Relaxed surfaces of MgS (Fm-3m)

Miller indices refer to the conventional cell with roughly a = 5.2 Å. A slab's termination, or an adsorbate's site, needn't be the most stable one. Unless it was free, the lattice is the bulk crystal's, which may come from another functional.

A (100) slab (3 Mg and 3 S atoms), relaxed in RPBE:
6
Lattice="3.7342 0 0 0 3.7342 0 0 0 19.601" pbc="T T F"
S 1.867 1.867 7.096
Mg 0 0 7.274
S 0 0 9.8
Mg 1.867 1.867 9.8
Mg 0 0 12.327
S 1.867 1.867 12.505

A (100) slab with CO added as an adsorbate (1 C, 6 Mg, 1 O and 6 S atoms), relaxed in RPBE with the first 8 atoms held:
14
Lattice="3.7342 3.7342 0 -3.7342 3.7342 0 0 0 19.601" pbc="T T F"
S -1.867 1.867 5.846
S 1.867 1.867 5.846
Mg 0 0 6.024
Mg 0 3.734 6.024
S 0 0 8.55
Mg -1.867 1.867 8.55
Mg 1.867 1.867 8.55
S 0 3.734 8.55
Mg -0.002 3.733 11.048
Mg 3.729 3.731 11.148
S -1.867 1.868 11.247
S 1.866 1.866 11.247
C -0.001 0.008 13.557
O 0.001 0.018 14.696

A (100) slab with CO added as an adsorbate (1 C, 6 Mg, 1 O and 6 S atoms), relaxed in RPBE with the first 8 atoms held:
14
Lattice="3.7342 3.7342 0 -3.7342 3.7342 0 0 0 19.601" pbc="T T F"
S -1.867 1.867 5.846
S 1.867 1.867 5.846
Mg 0 0 6.024
Mg 0 3.734 6.024
S 0 0 8.55
Mg -1.867 1.867 8.55
Mg 1.867 1.867 8.55
S 0 3.734 8.55
Mg -3.734 3.733 11.076
Mg 0 3.737 11.079
S -1.866 1.868 11.256
S 1.867 1.867 11.256
O 0.083 3.438 15.149
C 0.112 2.499 15.796
